Relaxed structures from a DFT study of the aqueous equilibrium [TeOF5]⁻ + H2O ⇌ [TeOF5(OH)]²⁻ + H⁺

They can include metastable forms and fragments. Learned potentials proposed many of the starting structures.

A dissolved species (5 F, 1 O and 1 Te atoms, charge -1, singlet), relaxed in B3LYP-D4 in a continuum of water:
7
pbc="F F F"
Te -0.042 0.043 0.143
F -1.823 -0.181 -0.582
F 0.487 -0.492 -1.635
F 0.029 -1.863 0.473
F 1.871 0.131 0.422
F 0.019 1.814 -0.638
O -0.541 0.548 1.818

A dissolved species with 12 outer waters (5 F, 24 H, 13 O and 1 Te atoms, charge -1, singlet), relaxed in B3LYP-D4 in a continuum of water:
43
pbc="F F F"
Te -2.262 -2.203 0.484
F -3.169 -1.021 1.703
F -3.549 -3.491 1.115
F -1.208 -2.856 1.954
F -1.644 -3.678 -0.589
F -3.61 -1.831 -0.841
O -1.042 -0.987 -0.13
O 1.603 -1.769 -0.534
H 2.106 -1.246 0.147
H 0.66 -1.543 -0.37
O 1.847 -0.163 -2.711
H 2.468 -0.491 -3.379
H 1.865 -0.82 -1.967
O 2.929 -0.431 1.414
H 2.483 0.446 1.426
H 2.553 -0.953 2.16
O 1.842 -2.259 3.216
H 2.459 -2.572 3.895
H 1.819 -2.975 2.536
O -3.205 4.072 -2.56
H -2.428 3.525 -2.284
H -2.818 4.863 -2.963
O -0.961 -0.053 -2.781
H -1.099 -0.48 -1.909
H 0.011 -0.113 -2.913
O 1.736 2.384 -1.582
H 0.774 2.549 -1.71
H 1.878 1.505 -2.001
O -1.067 1.605 0.859
H -1.1 0.659 0.593
H -0.115 1.774 1.06
O 1.656 2.008 1.098
H 1.992 2.794 1.554
H 1.769 2.188 0.124
O 1.713 -4.025 1.08
H 1.698 -3.304 0.405
H 2.537 -4.507 0.914
O -1.079 2.517 -1.767
H -1.106 1.635 -2.214
H -1.161 2.289 -0.81
O -2.835 2.053 2.927
H -2.183 1.914 2.199
H -2.756 2.991 3.152

A dissolved species (5 F, 1 H, 2 O and 1 Te atoms, charge -2, singlet), relaxed in B3LYP-D4 in a continuum of water:
9
pbc="F F F"
Te -0.201 -0.222 0.187
F -0.814 1.501 1.103
F 1.365 0.519 1.281
F 1.4 -1.468 -0.057
F -0.656 -1.546 -1.284
F -2.02 0.276 -0.568
O -0.891 -1.266 1.537
O 0.509 0.88 -1.269
H 1.309 1.326 -0.93

A dissolved species with 12 outer waters (5 F, 25 H, 14 O and 1 Te atoms, charge -2, singlet), relaxed in B3LYP-D4 in a continuum of water:
45
pbc="F F F"
Te 0.375 0.671 -0.496
F -0.79 2.285 0.045
F 0.461 0.886 1.542
F 1.688 -0.721 0.214
F 1.154 -0.35 -2.094
F -0.37 1.514 -2.192
O -1.063 -0.47 -0.354
O 1.793 1.946 -0.628
H 2.737 1.53 -0.464
O 4.505 0.196 2.234
H 5.028 -0.619 2.267
H 3.639 -0.039 2.656
O -1.439 -2.444 1.476
H -0.534 -2.744 1.704
H -1.274 -1.669 0.885
O 2.061 -0.393 3.348
H 1.902 -1.327 3.108
H 1.483 0.095 2.722
O -2.172 -1.981 -2.303
H -1.641 -1.443 -1.668
H -2.547 -2.686 -1.731
O 3.826 -0.916 -2.194
H 3.99 -1.818 -1.88
H 2.851 -0.808 -2.157
O -3.49 2.058 -0.659
H -2.566 2.147 -0.352
H -3.406 1.53 -1.487
O -4.398 4.579 -1.284
H -5.322 4.601 -0.995
H -4.087 3.667 -1.059
O -2.942 -3.869 -0.334
H -2.366 -3.446 0.354
H -2.534 -4.732 -0.505
O 4.163 1.088 -0.327
H 4.29 0.723 0.586
H 4.183 0.313 -0.939
O 1.33 -2.777 1.939
H 1.855 -3.563 1.729
H 1.505 -2.14 1.213
O -2.894 0.665 -3.026
H -1.977 0.963 -2.86
H -2.853 -0.298 -2.84
O -1.255 3.165 2.631
H -1.891 3.859 2.405
H -1.011 2.77 1.77
